Relaxed point defects in Bi2TeO5 (Aem2)

Each is one defect in a periodic cell, named by the atoms that it adds and removes. Nearby atoms may have rearranged, and its site needn't be the most stable one. Unless it was free, the lattice is the bulk crystal's, which may come from another functional.

Mo in place of one Bi atom (Bi23MoO60Te12, charge -1), loosely relaxed in r2SCAN+rVV10:
96
Lattice="-11.5418 0 0 0 8.2209 8.2457 0 8.2209 -8.2457" pbc="T T T"
O -0.047 8.196 -6.942
Bi -1.337 6.742 -5.777
Te -7.307 6.947 -5.841
Bi -10.325 9.486 -5.764
Te -4.252 9.525 -5.632
O -8.879 7.463 -4.954
O -2.618 8.83 -5.01
O -6.5 5.952 -4.471
O -0.156 10.814 -4.515
O -11.479 5.485 -4.442
O -11.514 8.151 -4.22
O -3.408 5.608 -4.085
O -4.588 10.409 -4.019
O -7.526 11.498 -3.774
O -9.177 4.48 -3.662
O -2.345 12.601 -3.647
Bi -10.193 6.647 -3.085
Te -4.245 6.898 -3.008
Bi -1.244 9.484 -3.028
Te -7.315 9.724 -2.983
Bi -7.247 4.178 -2.895
Bi -4.281 12.378 -2.864
Bi -1.368 4.057 -2.825
Bi -10.188 12.242 -2.783
O -9.14 9.756 -2.539
O -2.654 7.412 -2.161
O -5.05 2.46 -1.753
O -0.118 2.664 -1.677
O -0.069 5.451 -1.702
O -4.986 5.804 -1.676
O -11.523 10.915 -1.716
O -11.514 13.681 -1.743
O -6.689 14.024 -1.74
O -8.269 2.598 -1.613
O -0.024 8.202 -1.429
O -6.549 10.483 -1.446
O -8.139 5.601 -1.321
O -3.335 10.902 -1.258
O -3.366 13.862 -1.293
O -2.412 4.084 -0.82
O -9.227 12.407 -0.819
Te -7.358 1.206 -0.594
Te -7.284 7.189 -0.618
Bi -10.258 4.044 -0.26
Te -4.198 9.546 -0.288
Bi -10.295 9.61 -0.29
Bi -10.266 14.991 -0.347
Te -4.27 15.173 -0.307
Bi -1.279 1.322 -0.221
Bi -1.227 6.813 -0.233
Bi -7.248 12.366 -0.161
Bi -4.35 4.089 -0.076
Bi -1.328 12.311 -0.116
O -8.977 0.624 0.279
O -8.848 7.74 0.352
O -2.639 8.924 0.546
O -2.748 15.756 0.599
O -11.371 2.661 1.024
O -11.309 5.494 1.008
O -0.081 13.726 1.045
O -5.04 14.104 1.039
O -4.901 10.566 1.125
O -0.159 10.87 1.067
O -0.014 8.181 1.309
O -8.177 10.851 1.358
O -8.159 13.822 1.411
O -3.457 2.618 1.525
O -3.412 5.522 1.477
O -8.834 3.991 1.78
O -6.218 5.234 1.865
O -2.396 12.525 1.887
O -6.463 2.602 2.184
Te -7.341 9.552 2.421
Te -4.293 6.832 2.508
Bi -10.261 6.864 2.503
Bi -1.284 9.531 2.517
Bi -1.285 4.074 2.586
Bi -10.272 12.286 2.622
Bi -4.33 12.367 2.586
Mo -7.29 4.078 2.652
O -2.659 7.481 3.194
O -8.922 9.019 3.274
O -0.082 5.522 3.699
O -6.644 10.66 3.764
O -7.978 5.637 3.866
O -11.42 10.865 3.852
O -0.02 8.148 3.996
O -4.809 6.034 4.124
O -3.395 10.843 4.134
Bi -1.364 6.634 5.147
Te -7.398 6.915 5.164
Te -4.31 9.567 5.179
Bi -10.335 9.459 5.274
O -9.191 7.082 5.722
O -2.811 8.953 6.109
O -0.073 8.179 6.802

Mo in place of one Bi atom (Bi23MoO60Te12, atomic moments summing to 0.9 μB), loosely relaxed in r2SCAN+rVV10:
96
Lattice="-11.5418 0 0 0 8.2209 8.2457 0 8.2209 -8.2457" pbc="T T T"
O -0.12 8.244 -6.862
Bi -1.465 6.633 -5.837
Te -7.392 6.664 -5.81
Te -4.335 9.532 -5.843
Mo -10.809 9.499 -5.67
O -9.117 9.37 -5.545
O -9.067 6.466 -5.001
O -2.873 8.862 -4.884
O -6.476 5.489 -4.675
O -0.147 10.836 -4.564
O -5.076 10.613 -4.492
O -11.538 5.522 -4.393
O -0.045 8.315 -4.235
O -3.379 5.631 -4.11
O -7.927 11.258 -3.794
O -2.378 12.086 -3.651
O -9.145 3.74 -3.601
Te -7.349 9.597 -3.173
Te -4.265 6.914 -3.062
Bi -10.373 6.926 -2.992
Bi -1.392 9.687 -2.963
Bi -4.325 12.246 -2.921
Bi -10.088 12.318 -2.892
Bi -7.185 3.945 -2.843
Bi -1.307 4.123 -2.8
O -8.936 9.042 -2.337
O -2.762 7.537 -2.154
O -4.83 2.686 -1.912
O -11.451 10.946 -1.798
O -0.07 2.72 -1.682
O -0.095 5.573 -1.701
O -4.979 5.812 -1.716
O -6.442 10.269 -1.667
O -11.155 13.863 -1.738
O -6.503 13.924 -1.748
O -0.072 8.286 -1.463
O -8.146 2.523 -1.368
O -8.223 5.55 -1.326
O -3.31 10.697 -1.344
O -3.416 13.7 -1.33
O -9.102 11.996 -0.962
O -2.303 4.152 -0.78
Te -7.304 6.891 -0.368
Te -4.265 15.086 -0.383
Bi -1.294 1.447 -0.296
Te -4.24 9.457 -0.272
Bi -10.286 9.708 -0.323
Bi -7.146 12.186 -0.263
Bi -4.287 4.136 -0.171
Bi -1.249 6.849 -0.211
Bi -1.294 12.366 -0.154
Bi -10.266 15.148 -0.208
Te -7.426 1.229 -0.115
Bi -10.154 4.104 -0.052
O -2.709 15.69 0.483
O -8.786 7.525 0.581
O -2.76 8.86 0.697
O -11.424 5.507 1.022
O -6.463 5.892 0.986
O -4.951 10.663 0.991
O -0.191 10.884 0.966
O -8.001 13.829 1.009
O -0.106 13.816 0.978
O -5.036 14.148 1.049
O -11.29 2.547 1.108
O -6.602 2.529 1.097
O -11.514 8.172 1.298
O -3.387 2.586 1.408
O -3.326 5.642 1.443
O -8.096 10.899 1.487
O -2.385 12.687 1.778
O -9.134 4.48 1.874
Bi -10.19 6.754 2.467
Te -4.195 6.902 2.526
Te -7.256 9.541 2.463
Bi -1.186 9.536 2.527
Bi -4.34 12.373 2.537
Bi -7.185 4.186 2.556
Bi -1.369 4.165 2.634
Bi -10.149 12.455 2.742
O -2.664 7.465 3.429
O -8.767 8.942 3.377
O -0.161 5.543 3.775
O -4.905 5.743 3.833
O -11.399 10.921 3.759
O -6.449 10.542 3.851
O -3.332 10.783 3.911
O -11.49 8.245 4.093
O -8.251 5.787 4.234
Te -4.172 9.629 5.134
Bi -10.159 9.771 5.2
Bi -1.138 6.908 5.284
Te -7.246 6.955 5.299
O -2.574 9.149 6
O -8.654 7.613 6.335
O -0.012 8.249 6.891

Mo in place of one Bi atom (Bi23MoO60Te12, charge +3), loosely relaxed in HSE06:
96
Lattice="-11.5418 0 0 0 8.2209 8.2457 0 8.2209 -8.2457" pbc="T T T"
O -0.041 8.316 -6.835
Te -7.352 6.838 -5.762
Te -4.373 9.589 -5.757
Bi -1.221 6.883 -5.644
Bi -10.279 9.528 -5.641
O -8.904 7.436 -4.892
O -3.066 8.947 -4.612
O -5.193 10.893 -4.636
O -6.667 5.671 -4.494
O -0.176 10.887 -4.502
O -11.384 5.603 -4.341
O -3.322 5.6 -4.179
O -11.477 8.294 -4.136
O -8.112 10.925 -4.103
O -9.147 3.754 -3.63
O -2.39 12.174 -3.531
Te -7.312 9.602 -3.063
Te -4.146 6.819 -3.024
Bi -1.267 9.689 -2.98
Bi -7.228 4.046 -2.855
Bi -10.209 6.948 -2.882
Bi -1.27 4.152 -2.798
Bi -4.299 12.322 -2.768
Bi -10.19 12.373 -2.771
O -2.575 7.342 -2.176
O -8.884 9.044 -2.228
O -4.799 5.646 -1.727
O -8.052 5.877 -1.656
O -6.518 10.596 -1.693
O -11.415 10.926 -1.724
O -11.341 13.827 -1.678
O -6.602 13.929 -1.707
O -8.04 2.295 -1.558
O -4.929 2.436 -1.634
O -11.462 2.881 -1.554
O -11.515 5.431 -1.51
O -11.535 8.272 -1.405
O -3.419 10.829 -1.291
O -3.354 13.862 -1.319
O -9.153 12.068 -0.875
O -2.26 3.887 -0.833
Te -7.281 6.906 -0.301
Te -4.269 9.507 -0.286
Bi -10.2 9.723 -0.283
Te -7.253 1.273 -0.219
Bi -1.398 1.337 -0.221
Bi -4.217 4.074 -0.181
Bi -1.31 7.061 -0.181
Te -4.211 15.114 -0.228
Bi -10.303 15.161 -0.212
Mo -10.903 4.153 -0.081
Bi -7.242 12.286 -0.12
Bi -1.312 12.365 -0.02
O -9.248 4.165 0.107
O -8.792 7.505 0.588
O -2.701 8.902 0.555
O -2.688 15.8 0.616
O -8.79 0.722 0.673
O -6.575 5.687 0.938
O -6.559 2.51 1.002
O -11.42 2.814 1.038
O -11.449 5.465 1.052
O -5.005 10.509 1.093
O -0.079 10.922 1.061
O -0.214 13.85 1.105
O -4.855 14.003 1.115
O -8.197 13.857 1.332
O -3.279 5.742 1.382
O -0.052 8.239 1.36
O -3.313 2.49 1.459
O -8.162 10.827 1.472
O -2.365 12.026 1.882
Te -4.34 6.842 2.44
Te -7.285 9.545 2.501
Bi -1.297 9.774 2.501
Bi -10.326 7.036 2.619
Bi -4.291 12.262 2.625
Bi -6.89 4.158 2.674
Bi -10.218 12.376 2.746
Bi -1.438 4.151 2.805
O -8.826 8.966 3.418
O -5.156 5.499 3.526
O -3.064 7.442 3.63
O -0.194 5.62 3.771
O -6.481 10.601 3.81
O -11.473 10.953 3.849
O -8.123 5.633 4.084
O -11.472 8.266 4.106
O -3.325 10.836 4.238
Te -7.333 6.856 5.257
Bi -1.181 6.936 5.306
Te -4.207 9.564 5.278
Bi -10.102 9.781 5.259
O -8.873 7.398 6.128
O -2.67 8.999 6.185
O -0.042 8.276 6.896

Mo in place of one Bi atom (Bi23MoO60Te12, charge +2, atomic moments summing to 0.9 μB), loosely relaxed in HSE06:
96
Lattice="-11.5418 0 0 0 8.2209 8.2457 0 8.2209 -8.2457" pbc="T T T"
O -0.041 8.328 -6.853
Te -7.345 6.848 -5.776
Te -4.365 9.59 -5.772
Bi -10.316 9.613 -5.683
Bi -1.233 6.915 -5.646
O -8.876 7.458 -4.894
O -3.031 8.971 -4.639
O -5.206 10.869 -4.64
O -6.657 5.692 -4.496
O -0.152 10.929 -4.459
O -11.377 5.621 -4.332
O -3.334 5.605 -4.247
O -11.474 8.334 -4.154
O -8.12 10.944 -4.116
O -9.141 3.765 -3.645
O -2.382 12.102 -3.513
Te -4.132 6.806 -3.055
Te -7.311 9.618 -3.088
Bi -1.283 9.722 -2.985
Bi -7.224 4.043 -2.875
Bi -10.21 6.996 -2.902
Bi -1.196 4.18 -2.754
Bi -4.283 12.294 -2.779
Bi -10.212 12.391 -2.762
O -2.549 7.28 -2.22
O -8.87 9.057 -2.227
O -4.808 5.613 -1.786
O -4.941 2.4 -1.657
O -6.518 10.603 -1.712
O -11.43 10.943 -1.707
O -6.63 13.92 -1.725
O -8.107 5.794 -1.605
O -11.357 13.837 -1.643
O -8.071 2.357 -1.527
O -11.424 2.87 -1.503
O -11.463 5.47 -1.462
O -11.51 8.278 -1.406
O -3.429 10.806 -1.277
O -3.362 13.859 -1.329
O -9.163 12.061 -0.862
O -2.27 3.841 -0.843
Te -7.249 1.284 -0.25
Te -7.295 6.889 -0.329
Te -4.288 9.496 -0.263
Bi -10.205 9.738 -0.28
Bi -1.327 1.46 -0.224
Bi -4.231 4.059 -0.208
Bi -1.242 7.008 -0.166
Te -4.228 15.088 -0.216
Bi -10.311 15.182 -0.197
Bi -7.245 12.283 -0.123
Mo -10.752 4.174 -0.042
Bi -1.321 12.38 -0.02
O -9.153 4.155 0.451
O -8.782 7.502 0.587
O -2.756 8.908 0.625
O -8.771 0.726 0.66
O -2.738 15.733 0.685
O -6.532 5.723 0.93
O -6.51 2.48 0.986
O -11.517 2.83 1.118
O -11.517 5.503 1.128
O -5.067 10.523 1.077
O -0.089 10.93 1.064
O -4.927 13.938 1.069
O -0.221 13.861 1.118
O -3.32 5.724 1.315
O -8.202 13.853 1.338
O -3.335 2.512 1.44
O -0.051 8.253 1.356
O -8.17 10.824 1.481
O -2.389 12.013 1.865
Te -4.336 6.819 2.419
Te -7.285 9.534 2.496
Bi -1.311 9.777 2.497
Bi -6.916 4.166 2.63
Bi -10.359 6.981 2.589
Bi -4.31 12.252 2.623
Bi -1.403 4.171 2.763
Bi -10.224 12.387 2.75
O -8.804 8.948 3.431
O -5.162 5.472 3.494
O -3.019 7.351 3.599
O -0.177 5.61 3.828
O -6.482 10.587 3.809
O -11.479 10.962 3.863
O -8.119 5.637 4.042
O -11.485 8.265 4.095
O -3.335 10.826 4.21
Te -7.341 6.85 5.234
Bi -10.119 9.744 5.248
Bi -1.185 6.96 5.326
Te -4.189 9.543 5.258
O -8.89 7.382 6.097
O -2.643 9.01 6.15
O 0 8.312 6.879

Mo in place of one Bi atom (Bi23MoO60Te12, charge +1), loosely relaxed in HSE06:
96
Lattice="-11.5418 0 0 0 8.2209 8.2457 0 8.2209 -8.2457" pbc="T T T"
O -8.547 8.795 -7.449
O -11.465 8.267 -6.83
Te -4.241 9.606 -5.781
Te -7.287 6.881 -5.72
Bi -1.169 6.874 -5.749
Bi -10.129 9.452 -5.649
O -8.759 7.602 -4.81
O -2.798 8.97 -4.813
O -0.184 10.866 -4.709
O -11.152 5.66 -4.616
O -5.009 10.745 -4.492
O -6.667 5.73 -4.383
O -3.449 5.625 -4.05
O -11.39 8.297 -4.101
O -8.156 10.814 -4.045
O -2.356 12.238 -3.641
Bi -1.208 9.739 -3.097
Bi -7.275 3.866 -2.956
Te -4.366 6.855 -3
Te -7.259 9.584 -2.966
Bi -1.541 4.158 -2.941
Bi -10.326 6.802 -2.928
Bi -4.286 12.319 -2.837
Bi -10.083 12.393 -2.822
O -0.502 5.806 -2.05
O -2.935 7.539 -2
O -8.702 8.947 -2.001
O -0.434 2.619 -1.947
O -11.28 10.894 -1.88
O -11.318 13.823 -1.806
O -5.014 2.521 -1.726
O -5.1 5.741 -1.697
O -6.497 10.762 -1.714
O -6.476 13.984 -1.652
O -8.067 2.314 -1.403
O -0.057 8.276 -1.38
O -3.319 10.854 -1.312
O -3.339 13.881 -1.324
O -9.488 4.602 -1.19
O -2.46 4.284 -0.991
O -9.13 12.335 -0.892
Bi -1.432 6.884 -0.417
Bi -1.266 1.426 -0.348
Bi -10.313 9.641 -0.284
Te -4.273 9.556 -0.329
Bi -10.292 15.065 -0.278
Te -7.133 1.262 -0.197
Bi -4.353 4.169 -0.167
Te -4.194 15.12 -0.221
Te -7.139 6.989 -0.064
Bi -7.21 12.32 -0.117
Bi -1.427 12.367 -0.121
Mo -10.079 4.255 0.371
O -10.881 2.689 0.615
O -2.815 8.878 0.613
O -2.694 15.747 0.681
O -11.242 5.497 0.823
O -0.259 10.856 0.858
O -0.259 13.838 0.948
O -6.472 2.53 1.013
O -4.989 10.666 1.006
O -8.371 7.914 1.118
O -4.894 13.972 1.084
O -6.288 5.864 1.291
O -3.35 2.641 1.42
O -3.351 5.688 1.443
O -11.466 8.287 1.389
O -8.143 10.804 1.456
O -8.182 13.864 1.46
O -8.846 4.351 1.631
O -2.397 12.158 1.829
Bi -1.305 9.684 2.41
Te -4.324 6.891 2.49
Te -7.348 9.45 2.458
Bi -10.148 12.313 2.545
Bi -4.336 12.259 2.546
Bi -6.917 4.208 2.711
Bi -1.44 4.186 2.699
Bi -10.249 7.136 2.689
O -8.847 8.944 3.481
O -2.916 7.507 3.554
O -11.401 10.897 3.594
O -0.249 5.672 3.658
O -5.04 5.658 3.75
O -6.571 10.595 3.871
O -11.485 8.267 4.144
O -8.023 5.624 4.157
O -3.383 10.754 4.184
O -9.153 11.923 4.428
Bi -1.229 6.885 5.245
Bi -10.282 9.883 5.216
Te -7.24 6.882 5.303
Te -4.273 9.546 5.282
O -8.792 7.375 6.161
O -2.831 8.961 6.32
O -0.063 8.209 6.908

F in place of one O atom (Bi24FO59Te12, charge +1), loosely relaxed in r2SCAN+rVV10:
96
Lattice="-11.5418 0 0 0 8.2209 8.2457 0 8.2209 -8.2457" pbc="T T T"
O -0.02 8.231 -6.884
Te -7.305 6.897 -5.783
Te -4.286 9.562 -5.793
Bi -1.276 6.813 -5.722
Bi -10.295 9.577 -5.717
O -8.861 7.456 -4.907
O -2.819 8.972 -4.808
O -11.406 5.56 -4.453
O -5.071 10.731 -4.521
O -0.166 10.875 -4.487
O -6.56 5.819 -4.436
O -3.387 5.606 -4.087
O -0.006 8.226 -4.149
O -8.101 10.884 -4.111
O -9.179 4.116 -3.591
O -2.364 12.331 -3.599
Bi -10.267 6.851 -2.985
Te -4.232 6.901 -3.023
Te -7.304 9.554 -3.047
Bi -1.268 9.619 -2.973
Bi -7.221 4.112 -2.901
Bi -1.355 4.113 -2.856
Bi -4.291 12.332 -2.861
Bi -10.194 12.335 -2.817
O -8.878 9.017 -2.203
O -2.682 7.449 -2.139
O -4.993 2.4 -1.675
O -0.111 2.714 -1.695
O -0.109 5.509 -1.691
O -4.988 5.808 -1.687
O -6.547 10.604 -1.686
O -11.388 10.888 -1.723
O -11.387 13.778 -1.716
O -6.549 14.053 -1.694
O -11.537 8.212 -1.391
O -8.163 2.605 -1.345
O -8.162 5.62 -1.345
O -3.382 10.821 -1.314
O -3.385 13.861 -1.336
O -2.364 4.112 -0.885
O -9.161 12.326 -0.868
Te -7.291 1.334 -0.277
Bi -10.33 4.113 -0.272
Te -7.291 6.891 -0.275
Te -4.253 9.521 -0.273
Te -4.25 15.147 -0.275
Bi -1.259 1.391 -0.216
Bi -4.309 4.112 -0.181
Bi -1.261 6.833 -0.215
Bi -10.276 9.623 -0.242
Bi -7.216 12.332 -0.151
Bi -10.277 15.047 -0.236
Bi -1.348 12.335 -0.07
O -8.817 0.73 0.611
O -8.817 7.494 0.613
O -2.724 8.925 0.62
O -2.715 15.731 0.616
O -11.355 2.688 1.028
O -11.355 5.537 1.031
O -0.164 10.876 1.028
O -0.161 13.789 1.034
O -6.552 2.43 1.065
O -6.549 5.793 1.063
O -4.996 10.602 1.076
O -4.987 14.049 1.062
O -3.37 2.592 1.403
O -3.373 5.643 1.384
O -0.017 8.217 1.363
O -8.153 10.847 1.413
O -8.151 13.823 1.402
F -9.026 4.113 1.86
O -2.375 12.331 1.895
Bi -10.294 6.87 2.529
Te -4.283 6.882 2.452
Te -7.305 9.547 2.465
Bi -1.273 9.631 2.522
Bi -4.328 12.333 2.594
Bi -6.999 4.114 2.692
Bi -1.343 4.113 2.662
Bi -10.196 12.335 2.691
O -8.857 8.982 3.343
O -2.809 7.457 3.436
O -5.066 5.699 3.713
O -0.159 5.563 3.767
O -6.562 10.619 3.82
O -11.403 10.883 3.787
O -8.1 5.569 4.123
O -0.007 8.219 4.097
O -3.385 10.852 4.179
Te -7.305 6.892 5.197
Te -4.234 9.545 5.225
Bi -1.268 6.823 5.274
Bi -10.268 9.593 5.259
O -8.882 7.423 6.041
O -2.689 8.985 6.11
O -11.536 8.235 6.855

F in place of one O atom (Bi24FO59Te12, charge -1), loosely relaxed in r2SCAN+rVV10:
96
Lattice="-11.5418 0 0 0 8.2209 8.2457 0 8.2209 -8.2457" pbc="T T T"
O -2.821 7.587 -7.514
O -11.524 8.287 -6.916
Te -7.27 6.906 -5.903
F -6.794 9.754 -5.94
Bi -10.129 9.76 -5.848
Bi -1.204 6.975 -5.662
Te -4.179 9.491 -5.641
O -2.404 9.278 -5.095
O -8.811 7.501 -5.02
O -11.415 5.572 -4.479
O -6.447 5.987 -4.48
O -0.03 10.96 -4.399
O -4.736 10.61 -4.233
O -3.383 5.572 -4.144
O -11.484 8.205 -4.148
O -8.095 11.007 -3.823
O -9.112 4.522 -3.731
O -2.345 12.586 -3.546
Bi -10.145 6.746 -3.062
Te -4.199 6.899 -3.1
Bi -7.212 4.182 -2.956
Te -7.222 9.559 -3.006
Bi -1.143 9.571 -2.977
Bi -1.307 4.114 -2.813
Bi -10.177 12.388 -2.796
Bi -4.293 12.394 -2.837
O -2.609 7.415 -2.258
O -8.717 8.892 -2.107
O -8.247 2.515 -1.896
O -5.07 2.513 -1.75
O -0.16 2.651 -1.674
O -0.038 5.501 -1.695
O -4.968 5.873 -1.735
O -11.347 10.894 -1.723
O -11.465 13.755 -1.654
O -6.695 13.934 -1.733
O -6.434 10.515 -1.586
O -11.488 8.234 -1.398
O -8.168 5.599 -1.264
O -3.368 10.917 -1.263
O -3.331 13.935 -1.296
O -2.389 4.028 -0.862
O -9.158 12.09 -0.83
Te -7.395 1.646 -0.359
Te -4.201 9.532 -0.311
Bi -10.191 9.67 -0.259
Bi -1.339 1.411 -0.185
Bi -4.348 4.149 -0.201
Te -7.276 6.888 -0.225
Bi -1.164 6.864 -0.226
Bi -10.353 15.141 -0.217
Te -4.279 15.157 -0.229
Bi -10.221 4.067 -0.1
Bi -7.214 12.261 -0.128
Bi -1.318 12.335 -0.078
O -9.145 1.087 0.285
O -2.647 8.959 0.563
O -8.761 7.523 0.705
O -11.318 5.548 1.045
O -0.091 10.896 1.022
O -4.942 13.934 1.041
O -11.491 2.732 1.08
O -6.552 5.751 1.084
O -4.996 10.502 1.091
O -0.182 13.829 1.063
O -3.747 2.543 1.321
O -3.388 5.59 1.42
O -0.01 8.222 1.352
O -8.157 10.749 1.397
O -8.142 13.709 1.443
O -9.146 3.779 1.912
O -2.358 12.083 1.886
Te -4.28 6.875 2.459
Te -7.288 9.521 2.508
Bi -1.279 9.679 2.497
Bi -7.196 3.964 2.618
Bi -10.313 6.909 2.58
Bi -4.3 12.261 2.588
Bi -10.216 12.368 2.633
Bi -1.321 4.068 2.717
O -2.785 7.515 3.376
O -8.828 8.997 3.424
O -6.546 10.734 3.74
O -0.165 5.563 3.753
O -5.022 5.807 3.818
O -11.353 10.911 3.83
O -8.04 5.582 3.944
O -0.069 8.201 4.081
O -3.356 10.779 4.21
Bi -1.366 6.733 5.243
Te -7.405 6.845 5.195
Te -4.328 9.545 5.239
Bi -10.336 9.511 5.32
O -9.128 7.107 5.854
O -2.902 8.882 6.245
O -0.123 8.204 6.873

F in place of one O atom (Bi24FO59Te12, atomic moments summing to 0.7 μB), loosely relaxed in r2SCAN+rVV10:
96
Lattice="-11.5418 0 0 0 8.2209 8.2457 0 8.2209 -8.2457" pbc="T T T"
O -2.824 7.577 -7.5
O -11.519 8.275 -6.904
F -6.68 9.901 -6.246
Te -7.259 6.894 -5.863
Bi -10.186 9.731 -5.783
Bi -1.215 6.972 -5.661
Te -4.16 9.5 -5.657
O -2.401 9.266 -5.071
O -8.77 7.523 -4.958
O -11.41 5.591 -4.472
O -6.452 5.921 -4.463
O -0.024 10.962 -4.41
O -4.761 10.624 -4.269
O -3.38 5.583 -4.165
O -11.451 8.245 -4.155
O -8.125 10.951 -3.888
O -9.119 4.49 -3.706
O -2.351 12.584 -3.563
Te -4.189 6.893 -3.096
Bi -7.2 4.213 -2.973
Bi -10.159 6.758 -3.031
Te -7.232 9.551 -3.008
Bi -1.154 9.567 -2.96
Bi -1.318 4.128 -2.825
Bi -10.194 12.38 -2.791
Bi -4.294 12.385 -2.85
O -2.596 7.411 -2.263
O -8.711 8.887 -2.088
O -8.238 2.532 -1.746
O -5.066 2.458 -1.71
O -0.182 2.651 -1.694
O -0.058 5.518 -1.694
O -4.95 5.847 -1.742
O -11.357 10.892 -1.722
O -11.477 13.746 -1.657
O -6.705 13.943 -1.731
O -6.445 10.548 -1.617
O -11.496 8.235 -1.401
O -8.165 5.619 -1.278
O -3.375 10.902 -1.292
O -3.343 13.93 -1.288
O -2.378 4.024 -0.854
O -9.17 12.08 -0.827
Te -7.391 1.531 -0.371
Te -4.215 9.535 -0.318
Bi -1.336 1.425 -0.194
Bi -4.325 4.139 -0.191
Te -7.273 6.891 -0.22
Bi -1.179 6.873 -0.222
Bi -10.197 9.68 -0.249
Bi -10.376 15.103 -0.212
Te -4.281 15.147 -0.214
Bi -10.228 4.098 -0.107
Bi -7.223 12.259 -0.128
Bi -1.341 12.329 -0.081
O -9.018 0.903 0.322
O -2.657 8.965 0.553
O -8.752 7.521 0.72
O -0.096 10.906 1.02
O -11.453 2.714 1.061
O -11.328 5.547 1.062
O -6.545 5.73 1.072
O -5.009 10.518 1.074
O -0.221 13.82 1.067
O -4.961 13.932 1.053
O -3.668 2.548 1.319
O -0.023 8.234 1.349
O -3.387 5.583 1.431
O -8.169 10.762 1.41
O -8.149 13.749 1.438
O -9.031 3.743 1.791
O -2.371 12.056 1.884
Te -4.288 6.877 2.454
Te -7.294 9.53 2.513
Bi -1.305 9.701 2.482
Bi -10.328 6.93 2.58
Bi -4.309 12.255 2.592
Bi -10.227 12.372 2.644
Bi -7.169 4.036 2.665
Bi -1.322 4.086 2.704
O -2.803 7.517 3.386
O -8.822 8.987 3.436
O -0.169 5.573 3.758
O -5.053 5.815 3.809
O -6.565 10.733 3.766
O -11.381 10.926 3.821
O -8.096 5.595 3.964
O -0.086 8.215 4.09
O -3.361 10.804 4.235
Bi -1.38 6.741 5.242
Te -7.406 6.851 5.193
Te -4.307 9.537 5.245
Bi -10.373 9.518 5.311
O -9.096 7.174 5.9
O -2.866 8.878 6.231
O -0.105 8.211 6.876

F in place of one O atom (Bi24FO59Te12, charge +1), relaxed in HSE06:
96
Lattice="-11.5418 0 0 0 8.2209 8.2457 0 8.2209 -8.2457" pbc="T T T"
O -8.717 8.785 -7.564
O -11.516 8.156 -6.859
Bi -1.272 6.771 -5.757
Te -4.248 9.553 -5.761
Te -7.296 6.869 -5.72
Bi -10.303 9.548 -5.708
O -8.776 7.499 -4.802
O -2.771 8.922 -4.846
O -0.199 10.833 -4.551
O -11.289 5.581 -4.524
O -6.607 5.713 -4.411
O -5.002 10.657 -4.449
O -3.424 5.624 -4.06
O -11.54 8.231 -4.121
O -8.161 10.863 -4.072
O -9.158 3.837 -3.672
O -2.386 12.259 -3.645
Bi -10.303 6.868 -2.975
Te -4.285 6.889 -2.999
Te -7.299 9.594 -3.006
Bi -1.262 9.631 -3.005
Bi -7.228 4.025 -2.927
Bi -4.298 12.285 -2.88
Bi -1.384 4.127 -2.825
Bi -10.16 12.329 -2.822
O -2.786 7.512 -2.105
O -8.789 8.984 -2.091
O -0.206 2.658 -1.785
O -0.185 5.578 -1.786
O -11.314 10.857 -1.785
O -11.33 13.816 -1.816
O -4.947 2.495 -1.723
O -5.021 5.807 -1.659
O -6.565 10.709 -1.692
O -6.328 14.03 -1.728
O -8.191 2.449 -1.353
O -0.035 8.21 -1.387
O -8.154 5.541 -1.343
O -3.374 10.781 -1.297
O -3.351 13.804 -1.29
O -2.401 4.278 -0.903
O -9.117 12.501 -0.93
Te -7.389 1.039 -0.481
Bi -1.31 6.77 -0.284
Te -7.334 6.851 -0.298
Te -4.303 9.538 -0.257
Te -4.203 15.102 -0.259
Bi -1.201 1.355 -0.249
Bi -4.32 4.14 -0.173
Bi -10.341 9.559 -0.231
Bi -10.32 14.981 -0.221
Bi -1.403 12.309 -0.09
Bi -7.219 12.351 -0.139
Bi -10.159 4.116 -0.05
O -8.864 7.436 0.578
O -2.876 8.852 0.7
O -2.701 15.707 0.658
F -6.729 2.469 1.045
O -11.258 2.583 0.963
O -11.399 5.542 0.959
O -5.009 10.68 1.046
O -0.265 10.818 0.959
O -0.18 13.775 0.954
O -6.576 5.813 1.072
O -4.989 14.057 1.082
O -0.033 8.179 1.35
O -3.405 2.592 1.405
O -8.126 10.858 1.382
O -8.169 13.846 1.448
O -3.408 5.614 1.48
O -2.397 12.477 1.827
O -9.176 4.339 1.905
Te -7.29 9.568 2.443
Bi -10.307 6.776 2.456
Te -4.286 6.906 2.488
Bi -1.278 9.54 2.505
Bi -4.315 12.361 2.586
Bi -1.394 4.095 2.678
Bi -7.275 4.242 2.667
Bi -10.175 12.309 2.66
O -8.804 8.993 3.341
O -2.836 7.526 3.459
O -0.243 5.592 3.7
O -11.408 10.875 3.687
O -5.062 5.805 3.821
O -6.507 10.62 3.78
O -0.026 8.25 4.104
O -3.344 10.828 4.143
O -8.119 5.775 4.305
Te -6.961 6.935 5.19
Bi -1.24 6.864 5.247
Te -4.204 9.584 5.229
Bi -10.284 9.729 5.163
O -2.719 8.988 6.163
O -8.17 7.867 6.382
O -11.528 8.187 6.884
